Relaxed structures from a DFT study of an O vacancy holding one H in amorphous InGaZnO4 (cooled at 3 K/ps)

They can include metastable forms and reference structures, such as a clean host or a free molecule. Learned potentials proposed many of the starting structures, and made any amorphous part.

A periodic cell (Ga24HIn24O95Zn24, charge +1), relaxed in r2SCAN:
168
Lattice="12.8775 0 0 0 12.8775 0 0 0 12.8775" pbc="T T T"
O 5.426 1.578 0.404
O 5.275 4.515 0.362
O 9.989 1.142 0.631
O 8.406 9.02 0.641
O 10.715 10.774 0.597
O 11.199 7.273 0.663
O 1.28 10.181 0.789
Zn 11.732 0.598 0.959
In 3.245 4.781 1.014
Zn 9.182 12.183 0.965
O 5.9 8.534 1.111
In 3.399 11.232 1.131
O 9.769 4.527 1.241
Zn 10.311 8.933 1.199
Ga 7.656 7.35 1.263
O 5.522 11.65 1.43
O 0.608 1.311 1.474
In 2.206 8.244 1.497
Zn 12.458 10.776 1.457
In 8.799 2.566 1.726
Ga 6.044 0.541 1.777
O 3.547 6.685 1.781
In 6.992 10.234 1.839
O 1.389 4.275 1.855
Ga 10.536 6.065 1.869
O 7.801 0.698 2.206
Zn 6.053 4.745 2.184
O 9.245 7.328 2.481
Ga 0.902 2.713 2.649
O 6.699 6.5 2.636
O 8.72 11.092 2.573
O 7.121 3.33 2.729
O 0.72 7.514 2.662
O 3.583 9.425 2.66
O 11.618 9.499 2.847
O 2.52 12.014 2.803
O 11.829 12.373 2.752
In 4.988 7.78 2.923
O 4.226 4.243 3.031
Zn 0.581 5.624 2.987
Zn 0.853 12.817 3.085
O 5.176 1.054 3.323
O 11.536 5.487 3.274
Ga 4.158 2.506 3.561
O 2.354 2.102 3.692
O 9.753 2.636 3.713
O 12.374 2.697 3.846
O 6.666 9.048 3.806
In 10.466 10.943 3.775
Zn 8.045 12.624 3.846
Ga 12.863 8.627 3.866
Zn 11.069 1.146 4.063
Ga 10.786 4.145 4.295
In 8.438 7.843 4.283
In 2.977 10.728 4.323
In 7.81 3.323 4.634
Zn 3.487 5.327 4.555
O 1.605 5.554 4.636
O 6.494 11.743 4.611
O 1.167 9.802 4.725
O 9.759 12.659 4.743
O 9.131 4.916 4.946
O 4.615 6.976 4.864
O 0.796 0.284 5.021
O 9.428 9.55 5.022
Ga 6.17 10.095 5.282
Ga 2.363 1.263 5.413
In 5.578 0.501 5.467
O 4.305 2.236 5.482
O 12.539 7.859 5.54
O 7.535 1.493 5.637
O 6.22 4.514 5.582
O 3.458 12.581 5.563
O 4.339 9.917 5.735
Zn 12.736 2.606 5.859
O 11.641 4.183 5.943
Ga 1.032 6.661 5.904
Ga 5.97 6.313 5.971
O 7.689 7.092 6.047
O 11.781 10.632 6.2
O 11.316 1.261 6.289
O 3.61 4.811 6.511
Ga 0.501 9.427 6.505
Ga 4.94 3.59 6.58
Zn 3.93 8.161 6.59
Ga 9.999 10.215 6.644
In 9.292 0.83 6.658
O 1.56 2.34 6.729
Zn 8.699 5.419 6.716
In 12.597 12.525 6.657
O 2.04 7.93 6.908
O 6.924 9.859 6.951
O 1.435 11.016 7.245
Zn 2.071 4.18 7.44
O 0.607 5.673 7.439
Ga 11.738 5.031 7.526
O 5.388 7.197 7.5
In 3.46 11.709 7.486
O 9.452 11.785 7.512
O 5.615 12.612 7.49
Zn 7.8 8.298 7.703
O 10.187 5.97 7.863
O 9.643 8.981 7.922
O 9.038 2.554 8.031
O 5.651 2.761 8.025
O 7.375 4.956 8.157
Ga 6.223 10.978 8.238
O 0.01 8.909 8.347
Zn 1.09 7.281 8.644
O 0.148 0.224 8.695
Ga 7.363 3.187 8.717
O 3.214 0.467 8.772
O 4.516 10.43 8.783
Zn 1.635 1.543 8.945
O 11.898 3.789 8.89
In 5.228 1.048 9.223
In 5.846 6.14 9.243
In 0.571 10.971 9.164
Ga 10.207 3.224 9.303
O 2.027 3.468 9.256
Ga 9.29 11.437 9.384
Ga 9.273 6.232 9.469
O 7.736 7.345 9.472
In 11.056 8.922 9.47
O 7.425 11.509 9.46
O 3.933 5.423 9.603
O 11.459 11.058 9.613
O 9.803 0.16 10.101
O 7.064 2.013 10.138
O 9.178 4.553 10.177
O 0.909 6.312 10.256
In 11.801 0.722 10.428
Ga 3.448 3.868 10.412
O 1.963 10.519 10.529
In 0.452 4.071 10.637
O 10.366 7.265 10.561
Zn 3.871 10.92 10.589
H 6.369 4.862 10.687
O 9.485 9.999 10.653
O 0.64 1.936 10.929
O 4.399 2.373 10.896
O 10.519 2.435 10.948
O 5.077 12.493 10.88
Zn 2.798 6.507 11.133
O 12.419 9.112 11.346
O 6.423 9.538 11.313
Zn 6.765 11.437 11.322
In 8.247 8.488 11.374
In 8.655 1.228 11.485
O 4.683 7.154 11.49
Zn 11.211 10.819 11.642
In 12.329 6.985 11.801
O 2.498 4.569 11.889
O 11.925 4.918 11.891
Ga 1.314 9.505 11.901
Ga 4.314 0.854 12.044
Zn 6.028 5.822 12.031
In 9.941 4.208 12.113
O 12.409 12.529 12.147
Zn 6.206 3.042 12.182
Ga 5.115 8.732 12.298
O 7.738 6.635 12.445
O 1.681 7.72 12.386
O 3.723 9.923 12.374
O 7.878 12.431 12.439
Zn 1.183 0.823 12.453
O 8.12 2.988 12.569
O 2.88 0.009 12.718

A periodic cell (Ga24HIn24O95Zn24, charge +1), relaxed in HSE06:
168
Lattice="12.8775 0 0 0 12.8775 0 0 0 12.8775" pbc="T T T"
O 5.385 1.573 0.445
O 5.264 4.562 0.388
O 9.99 1.148 0.624
O 11.175 7.259 0.648
O 10.703 10.774 0.594
O 8.38 9.037 0.651
O 1.27 10.189 0.805
Zn 9.16 12.201 0.941
Zn 11.731 0.591 0.959
In 3.235 4.809 1.032
O 5.878 8.572 1.131
In 3.38 11.254 1.139
O 9.756 4.519 1.186
Zn 10.295 8.925 1.17
Ga 7.628 7.374 1.262
O 0.605 1.324 1.477
In 2.178 8.252 1.519
Zn 12.441 10.765 1.463
O 5.503 11.654 1.462
In 8.808 2.562 1.7
Ga 6.033 0.536 1.799
Ga 10.505 6.052 1.85
O 3.511 6.694 1.825
In 6.976 10.249 1.844
O 1.396 4.288 1.875
O 7.789 0.716 2.205
Zn 6.038 4.765 2.226
O 9.218 7.314 2.481
Ga 0.904 2.724 2.646
O 6.666 6.531 2.623
O 8.696 11.114 2.559
O 7.155 3.36 2.701
O 0.692 7.54 2.68
O 3.559 9.423 2.665
O 11.836 12.374 2.749
O 2.516 12.002 2.82
In 4.968 7.801 2.922
O 11.604 9.509 2.864
O 4.216 4.229 3.037
Zn 0.561 5.644 2.997
Zn 0.862 12.842 3.101
O 11.512 5.453 3.237
O 5.194 1.073 3.348
Ga 4.142 2.497 3.569
O 2.346 2.087 3.693
O 9.765 2.616 3.674
In 10.438 10.961 3.73
O 12.381 2.689 3.841
O 6.673 9.072 3.805
Zn 8.033 12.643 3.847
Ga 12.85 8.652 3.89
Zn 11.072 1.134 4.054
Ga 10.796 4.116 4.286
In 8.448 7.913 4.267
In 2.971 10.72 4.331
In 7.819 3.292 4.604
Zn 3.481 5.34 4.554
O 1.605 5.593 4.633
O 6.494 11.758 4.636
O 1.166 9.813 4.747
O 9.755 12.648 4.735
O 4.636 6.973 4.85
O 0.804 0.285 5.043
O 9.144 4.837 4.957
O 9.456 9.579 5.018
Ga 6.16 10.107 5.282
Ga 2.368 1.261 5.426
In 5.574 0.504 5.486
O 4.294 2.227 5.484
O 6.225 4.502 5.549
O 7.546 1.488 5.634
O 12.55 7.875 5.559
O 3.458 12.576 5.583
O 4.339 9.896 5.706
Zn 12.736 2.589 5.851
O 11.67 4.186 5.926
Ga 6.008 6.306 5.922
Ga 1.044 6.68 5.915
O 7.723 7.086 6
O 11.323 1.235 6.275
O 11.809 10.643 6.256
O 3.608 4.798 6.503
Ga 0.513 9.434 6.527
In 9.307 0.814 6.638
Ga 4.944 3.593 6.554
Zn 3.957 8.138 6.586
Ga 10.026 10.237 6.645
O 1.559 2.336 6.735
Zn 8.73 5.416 6.695
In 12.617 12.528 6.676
O 2.061 7.931 6.914
O 6.897 9.844 6.951
O 1.443 11.023 7.279
Zn 2.076 4.167 7.447
O 0.619 5.679 7.439
Ga 11.758 5.028 7.509
O 5.431 7.151 7.472
In 3.447 11.739 7.509
O 9.452 11.794 7.519
O 5.612 12.614 7.498
Zn 7.822 8.294 7.681
O 10.205 5.955 7.849
O 9.656 8.993 7.905
O 9.086 2.529 8
O 5.651 2.749 7.987
O 7.405 4.894 8.119
Ga 6.21 10.975 8.232
O 0.026 8.901 8.359
Ga 7.386 3.118 8.637
Zn 1.103 7.276 8.649
O 0.134 0.209 8.719
O 3.22 0.492 8.782
O 4.499 10.453 8.778
O 11.914 3.798 8.883
Zn 1.628 1.545 8.984
In 5.23 1.06 9.22
In 5.913 6.054 9.175
In 0.552 10.954 9.176
Ga 10.224 3.234 9.276
O 2.054 3.48 9.279
Ga 9.295 11.405 9.386
Ga 9.321 6.23 9.467
O 7.774 7.321 9.451
In 11.06 8.905 9.455
O 7.432 11.448 9.454
O 4.002 5.42 9.632
O 11.443 11.016 9.598
O 7.109 1.916 10.016
O 9.825 0.078 10.188
O 9.217 4.554 10.171
O 0.937 6.315 10.274
In 11.798 0.721 10.447
Ga 3.479 3.882 10.431
O 10.469 7.224 10.511
O 1.935 10.525 10.546
In 0.475 4.081 10.631
O 9.475 9.941 10.645
Zn 3.845 10.933 10.591
H 6.423 4.917 10.682
O 0.632 1.944 10.924
O 4.441 2.39 10.909
O 10.502 2.409 10.905
O 5.063 12.506 10.873
Zn 2.784 6.515 11.171
O 6.375 9.546 11.326
Zn 6.743 11.447 11.302
In 8.616 1.213 11.439
In 8.178 8.508 11.369
O 12.413 9.113 11.359
O 4.602 7.179 11.596
Zn 11.192 10.805 11.632
In 12.326 6.981 11.798
O 2.52 4.566 11.907
O 11.949 4.903 11.883
Ga 1.293 9.514 11.923
Ga 4.318 0.868 12.038
Zn 5.975 5.871 12.014
In 9.981 4.162 12.084
O 12.412 12.534 12.148
Ga 5.073 8.761 12.334
Zn 6.193 3.073 12.351
O 7.691 6.693 12.436
O 1.645 7.735 12.423
O 3.702 9.965 12.389
O 7.838 12.447 12.434
Zn 1.181 0.83 12.459
O 8.112 2.957 12.532
O 2.886 0.032 12.723

A periodic cell (Ga24HIn24O95Zn24, net moment 1 μB), relaxed in r2SCAN:
168
Lattice="12.8775 0 0 0 12.8775 0 0 0 12.8775" pbc="T T T"
O 5.478 1.553 0.394
O 5.294 4.492 0.463
O 10.684 10.757 0.491
O 9.994 1.131 0.631
O 8.399 8.976 0.599
O 11.116 7.234 0.653
O 1.255 10.163 0.719
Zn 11.758 0.648 0.911
Zn 9.22 12.163 0.947
In 3.298 4.798 1.052
O 5.908 8.512 1.082
In 3.428 11.186 1.083
Zn 10.291 8.931 1.178
O 9.692 4.506 1.272
Ga 7.65 7.32 1.258
Zn 12.426 10.802 1.327
In 2.205 8.259 1.444
O 0.635 1.353 1.458
O 5.529 11.64 1.45
O 3.562 6.722 1.743
Ga 6.048 0.536 1.8
In 8.803 2.533 1.772
In 7.027 10.237 1.764
O 1.444 4.262 1.853
Ga 10.494 6.028 1.886
O 7.809 0.68 2.222
Zn 6.083 4.736 2.255
O 9.236 7.323 2.491
O 0.728 7.515 2.612
O 3.573 9.427 2.623
O 8.755 11.068 2.551
O 11.825 12.351 2.635
Ga 0.938 2.716 2.677
O 6.699 6.509 2.655
O 2.564 12.031 2.73
O 7.137 3.308 2.795
O 11.6 9.497 2.755
In 4.992 7.796 2.907
Zn 0.85 12.742 2.935
Zn 0.62 5.631 2.957
O 4.239 4.277 3.112
O 11.58 5.455 3.225
O 5.165 1.07 3.329
Ga 4.182 2.538 3.635
O 2.377 2.118 3.736
O 9.817 2.619 3.735
In 10.52 10.955 3.743
Ga 12.846 8.642 3.789
O 6.675 9.082 3.765
Zn 8.103 12.603 3.844
O 12.443 2.733 3.916
Zn 11.168 1.158 4.124
Ga 10.878 4.128 4.303
In 8.441 7.902 4.275
In 2.951 10.748 4.277
Zn 3.479 5.352 4.622
O 1.602 5.569 4.638
O 1.108 9.869 4.622
O 6.538 11.778 4.612
In 7.878 3.335 4.678
O 9.825 12.662 4.726
O 4.651 6.976 4.841
O 0.752 0.125 4.858
O 9.217 4.925 4.893
O 9.465 9.587 4.996
Ga 6.178 10.127 5.243
Ga 2.267 1.129 5.338
In 5.605 0.527 5.456
O 4.373 2.27 5.526
O 12.48 7.894 5.458
O 3.47 12.571 5.528
O 7.576 1.496 5.643
O 6.3 4.523 5.647
O 4.351 9.951 5.646
Ga 0.97 6.705 5.862
Zn 12.794 2.723 5.999
O 11.72 4.286 5.978
Ga 5.998 6.316 5.979
O 7.717 7.097 6.024
O 11.809 10.668 6.227
O 11.358 1.3 6.284
Ga 0.521 9.445 6.433
Zn 3.902 8.204 6.454
In 9.334 0.833 6.641
Ga 4.998 3.599 6.627
O 3.742 4.907 6.591
Zn 8.844 5.469 6.642
Ga 10.026 10.233 6.631
In 12.676 12.587 6.65
O 2.016 8.057 6.675
O 1.459 1.948 6.78
O 6.922 9.882 6.917
O 1.459 11.039 7.213
O 5.395 7.336 7.419
O 0.64 5.835 7.479
In 3.464 11.763 7.488
O 9.458 11.799 7.503
O 5.616 12.628 7.471
Ga 11.805 5.119 7.598
Zn 7.729 8.286 7.708
O 10.237 6.02 7.913
O 9.59 8.974 7.863
Zn 2.474 5.048 7.995
O 9.096 2.475 8.059
O 5.73 2.825 8.089
O 7.667 4.986 8.174
Ga 6.225 10.991 8.211
O 0.032 8.875 8.312
O 0.162 0.183 8.737
Zn 1.24 7.402 8.733
O 3.26 0.498 8.8
Zn 1.69 1.627 8.803
Ga 7.453 3.235 8.767
O 4.515 10.434 8.755
O 11.946 3.771 8.87
In 0.539 10.923 9.115
In 5.29 1.051 9.227
O 3.061 6.62 9.188
Ga 10.263 3.191 9.295
O 2.164 3.608 9.266
Ga 8.96 6.059 9.351
In 5.245 6.651 9.35
In 11.008 8.781 9.384
Ga 9.301 11.379 9.351
O 7.434 11.53 9.428
O 7.515 7.335 9.463
O 11.421 10.922 9.519
O 7.132 1.949 10.116
O 9.178 4.439 10.208
O 0.558 6.244 10.268
O 9.89 12.822 10.322
In 11.864 0.708 10.446
Ga 3.547 3.838 10.493
O 10.115 7.182 10.498
O 1.917 10.439 10.503
In 0.415 4.075 10.631
O 9.434 9.915 10.581
Zn 3.836 10.887 10.571
H 6.288 4.492 10.841
O 0.721 1.975 10.882
O 4.428 2.302 10.925
O 10.547 2.348 10.912
O 5.105 12.431 10.86
Zn 2.542 6.55 11.108
O 6.447 9.469 11.248
In 8.262 8.365 11.316
O 12.294 9.015 11.312
Zn 6.797 11.366 11.29
O 4.775 7.067 11.413
In 8.657 1.148 11.496
Zn 11.07 10.784 11.521
In 12.04 6.877 11.727
Ga 1.166 9.451 11.848
O 2.605 4.668 11.867
O 11.865 4.779 11.991
Zn 6.101 5.658 11.994
Ga 4.383 0.779 12.053
Zn 6.229 3.045 12.145
In 9.901 4.1 12.147
O 12.49 12.54 12.164
Ga 5.161 8.682 12.263
O 3.787 9.883 12.337
Zn 1.243 0.841 12.423
O 1.679 7.735 12.354
O 7.728 6.56 12.462
O 7.84 12.364 12.478
O 8.13 2.897 12.598
O 2.911 12.847 12.688

A periodic cell (Ga24HIn24O95Zn24, net moment 1 μB), relaxed in HSE06:
168
Lattice="12.8775 0 0 0 12.8775 0 0 0 12.8775" pbc="T T T"
O 5.467 1.549 0.405
O 5.287 4.512 0.493
O 10.681 10.747 0.484
O 10 1.137 0.641
O 11.097 7.209 0.646
O 8.392 8.976 0.611
O 1.253 10.156 0.714
Zn 11.765 0.65 0.92
Zn 9.212 12.175 0.924
In 3.3 4.813 1.078
O 5.896 8.528 1.076
In 3.43 11.192 1.077
O 9.689 4.489 1.244
Zn 10.291 8.915 1.168
Ga 7.64 7.331 1.258
Zn 12.423 10.794 1.318
O 0.643 1.37 1.469
In 2.198 8.262 1.453
O 5.529 11.642 1.467
In 7.02 10.238 1.75
Ga 6.041 0.536 1.81
In 8.807 2.526 1.768
O 3.546 6.726 1.773
O 1.458 4.273 1.879
Ga 10.47 6.01 1.88
O 7.797 0.694 2.223
Zn 6.077 4.74 2.289
O 9.218 7.302 2.504
O 8.734 11.084 2.531
O 6.676 6.527 2.637
O 0.717 7.538 2.615
O 3.568 9.425 2.612
O 11.842 12.338 2.621
Ga 0.945 2.726 2.688
O 2.562 12.009 2.726
O 7.168 3.329 2.796
O 11.591 9.499 2.761
In 4.987 7.808 2.898
Zn 0.863 12.764 2.943
Zn 0.607 5.651 2.968
O 4.235 4.264 3.131
O 11.564 5.431 3.207
O 5.171 1.079 3.34
Ga 4.174 2.531 3.655
O 9.828 2.61 3.72
In 10.497 10.969 3.691
O 2.375 2.108 3.753
Ga 12.844 8.662 3.798
O 6.687 9.098 3.756
Zn 8.098 12.615 3.841
O 12.451 2.727 3.921
Zn 11.167 1.155 4.131
Ga 10.883 4.115 4.305
In 8.451 7.953 4.27
In 2.951 10.74 4.268
Zn 3.475 5.362 4.628
O 1.601 5.607 4.641
O 1.114 9.876 4.631
O 6.545 11.791 4.636
In 7.886 3.32 4.674
O 9.83 12.648 4.717
O 4.667 6.978 4.83
O 0.745 0.122 4.87
O 9.227 4.873 4.921
O 9.495 9.61 4.985
Ga 6.173 10.134 5.232
Ga 2.259 1.115 5.348
In 5.607 0.53 5.463
O 4.391 2.268 5.535
O 12.487 7.911 5.462
O 3.466 12.567 5.538
O 7.591 1.493 5.64
O 4.354 9.935 5.6
O 6.313 4.529 5.653
Ga 0.97 6.724 5.874
Zn 12.787 2.705 5.996
O 11.739 4.286 5.972
Ga 6.014 6.325 5.961
O 7.729 7.108 5.997
O 11.355 1.28 6.282
O 11.838 10.676 6.279
Zn 3.909 8.204 6.438
Ga 0.536 9.452 6.444
In 9.34 0.825 6.634
Ga 5.006 3.608 6.625
O 3.732 4.891 6.589
Zn 8.845 5.479 6.643
Ga 10.054 10.251 6.623
O 2.019 8.07 6.673
In 12.684 12.589 6.664
O 1.449 1.922 6.791
O 6.894 9.875 6.913
O 1.467 11.046 7.238
O 5.391 7.31 7.413
O 0.635 5.846 7.484
In 3.45 11.799 7.503
O 9.471 11.807 7.504
O 5.609 12.644 7.472
Ga 11.805 5.121 7.586
Zn 7.744 8.295 7.7
O 9.603 8.989 7.843
O 10.242 6.019 7.911
O 9.113 2.463 8.046
Zn 2.48 5.055 8.005
O 5.731 2.829 8.083
O 7.692 4.962 8.182
Ga 6.212 11.003 8.196
O 0.03 8.869 8.322
Ga 7.461 3.211 8.742
O 4.5 10.465 8.741
O 0.142 0.165 8.751
O 3.265 0.521 8.806
Zn 1.678 1.626 8.822
Zn 1.221 7.393 8.752
O 11.942 3.779 8.861
In 0.525 10.908 9.116
In 5.29 1.066 9.223
O 3.045 6.63 9.194
Ga 10.263 3.192 9.282
O 2.173 3.626 9.292
Ga 8.96 6.044 9.348
In 5.217 6.643 9.337
Ga 9.301 11.369 9.345
O 7.529 7.325 9.448
In 11 8.775 9.37
O 7.437 11.512 9.405
O 11.419 10.895 9.526
O 7.157 1.905 10.061
O 9.207 4.438 10.216
O 0.553 6.231 10.303
O 9.903 12.771 10.369
In 11.863 0.692 10.461
Ga 3.548 3.834 10.522
O 10.122 7.181 10.48
O 1.89 10.447 10.513
In 0.398 4.071 10.612
O 9.422 9.888 10.561
Zn 3.815 10.903 10.562
O 5.102 12.447 10.844
O 0.712 1.982 10.87
O 4.441 2.308 10.926
O 10.537 2.318 10.88
H 6.291 4.455 10.879
Zn 2.532 6.538 11.118
In 8.245 8.357 11.304
O 12.29 8.981 11.318
O 6.46 9.474 11.254
Zn 6.79 11.375 11.263
O 4.799 7.087 11.388
In 8.639 1.132 11.466
Zn 11.033 10.758 11.512
In 11.981 6.851 11.705
Ga 1.152 9.441 11.85
O 2.643 4.675 11.895
Ga 4.393 0.784 12.046
O 11.853 4.755 11.971
Zn 6.088 5.674 12.007
In 9.912 4.045 12.139
Zn 6.224 3.068 12.217
O 12.501 12.563 12.178
Ga 5.163 8.697 12.252
O 3.818 9.924 12.327
Zn 1.248 0.849 12.429
O 1.745 7.765 12.357
O 7.715 6.587 12.46
O 7.829 12.37 12.462
O 8.138 2.864 12.585
O 2.923 12.864 12.693

A periodic cell (Ga24HIn24O95Zn24, charge -1), relaxed in r2SCAN:
168
Lattice="12.8775 0 0 0 12.8775 0 0 0 12.8775" pbc="T T T"
O 5.484 1.593 0.381
O 5.287 4.55 0.505
O 10.681 10.766 0.49
O 8.394 8.988 0.606
O 10.016 1.122 0.668
O 11.121 7.237 0.669
O 1.26 10.178 0.72
Zn 11.781 0.651 0.917
Zn 9.224 12.168 0.947
In 3.282 4.828 1
O 5.891 8.503 1.073
In 3.438 11.204 1.069
Zn 10.284 8.935 1.173
O 9.706 4.5 1.28
Ga 7.639 7.335 1.266
Zn 12.425 10.819 1.314
In 2.215 8.276 1.439
O 0.654 1.352 1.457
O 5.528 11.661 1.455
In 7.016 10.241 1.733
Ga 6.043 0.56 1.786
In 8.814 2.532 1.79
O 1.447 4.271 1.837
O 3.542 6.724 1.779
Ga 10.484 6.033 1.895
O 7.798 0.694 2.229
Zn 6.063 4.768 2.293
O 9.234 7.33 2.499
O 8.741 11.072 2.546
O 0.728 7.525 2.598
O 3.58 9.438 2.629
Ga 0.946 2.725 2.668
O 6.711 6.537 2.693
O 11.587 9.509 2.734
O 2.581 12.034 2.727
O 11.833 12.361 2.657
O 7.147 3.341 2.796
Zn 0.622 5.64 2.943
In 4.987 7.806 2.923
Zn 0.866 12.742 2.946
O 4.232 4.297 3.132
O 11.58 5.463 3.233
O 5.175 1.095 3.327
Ga 4.18 2.556 3.631
O 2.379 2.126 3.727
In 10.512 10.954 3.745
O 9.813 2.624 3.754
Ga 12.839 8.66 3.76
O 6.658 9.1 3.769
Zn 8.081 12.583 3.83
O 12.444 2.738 3.898
Zn 11.169 1.153 4.103
Ga 10.871 4.135 4.306
In 8.409 7.896 4.278
In 2.956 10.746 4.28
Zn 3.47 5.374 4.632
O 1.587 5.572 4.633
O 1.079 9.916 4.577
O 6.531 11.78 4.64
In 7.865 3.355 4.688
O 9.803 12.666 4.711
O 0.781 0.141 4.862
O 9.209 4.943 4.895
O 4.649 6.991 4.869
O 9.45 9.585 4.992
Ga 2.293 1.15 5.346
Ga 6.162 10.125 5.26
O 12.462 7.918 5.424
In 5.61 0.542 5.468
O 4.347 2.268 5.526
O 3.481 12.574 5.521
O 7.573 1.516 5.653
O 6.269 4.531 5.652
O 4.336 9.947 5.678
Ga 0.958 6.736 5.834
Zn 12.799 2.712 5.979
O 11.7 4.257 5.983
Ga 5.986 6.325 6.013
O 7.701 7.103 6.043
O 11.368 1.285 6.249
O 11.796 10.686 6.193
Ga 0.516 9.463 6.395
In 9.343 0.829 6.62
Ga 4.967 3.602 6.632
O 3.694 4.893 6.608
O 2.002 8.103 6.589
Zn 3.908 8.199 6.555
Ga 10.022 10.234 6.626
In 12.692 12.59 6.641
Zn 8.842 5.48 6.654
O 1.466 1.964 6.781
O 6.897 9.846 6.934
O 1.454 11.042 7.198
O 0.596 5.872 7.447
O 5.368 7.252 7.505
In 3.466 11.76 7.478
O 9.454 11.804 7.502
O 5.623 12.613 7.471
Ga 11.798 5.099 7.599
Zn 7.7 8.262 7.768
O 10.254 6.032 7.906
O 9.582 8.996 7.869
O 9.155 2.456 8.046
O 5.765 2.773 8.027
Zn 2.368 5.049 7.975
O 7.711 4.934 8.18
Ga 6.217 10.976 8.222
O 12.876 8.897 8.275
O 0.164 0.18 8.729
Ga 7.482 3.18 8.72
Zn 1.131 7.424 8.75
O 3.257 0.5 8.776
Zn 1.703 1.653 8.821
O 4.501 10.445 8.761
O 11.983 3.765 8.878
O 2.889 6.711 9.125
In 0.537 10.918 9.104
In 5.288 1.052 9.218
Ga 10.303 3.178 9.299
O 2.174 3.618 9.267
In 4.984 6.194 9.274
Ga 9.303 11.357 9.347
Ga 9.012 6.044 9.371
In 10.996 8.772 9.388
O 7.436 11.498 9.436
O 7.648 7.321 9.476
O 11.42 10.916 9.508
O 7.183 1.874 10.037
O 9.258 4.434 10.227
O 0.512 6.235 10.281
Ga 3.692 3.968 10.368
O 9.903 12.76 10.38
In 11.876 0.68 10.452
O 10.192 7.163 10.522
O 1.911 10.463 10.509
O 9.44 9.897 10.589
Zn 3.839 10.891 10.578
In 0.493 4.07 10.672
O 0.727 1.951 10.876
O 4.424 2.337 10.869
O 10.556 2.304 10.907
O 5.101 12.449 10.863
H 6.543 4.384 11.042
Zn 2.525 6.571 11.081
In 8.247 8.35 11.301
O 12.3 9.023 11.316
O 6.447 9.476 11.275
Zn 6.784 11.369 11.298
O 4.749 7.03 11.392
In 8.644 1.128 11.477
Zn 11.057 10.78 11.516
In 12.027 6.856 11.741
O 2.621 4.671 11.806
Ga 1.163 9.46 11.848
Ga 4.384 0.848 12.017
O 11.918 4.735 12.043
Zn 6.107 5.685 11.969
Zn 6.266 3.12 12.229
In 9.956 4.049 12.163
Ga 5.144 8.639 12.226
O 12.512 12.529 12.182
O 3.792 9.88 12.337
Zn 1.261 0.839 12.418
O 1.687 7.748 12.354
O 7.737 6.577 12.48
O 7.824 12.366 12.495
O 8.177 2.855 12.614
O 2.942 0.005 12.692
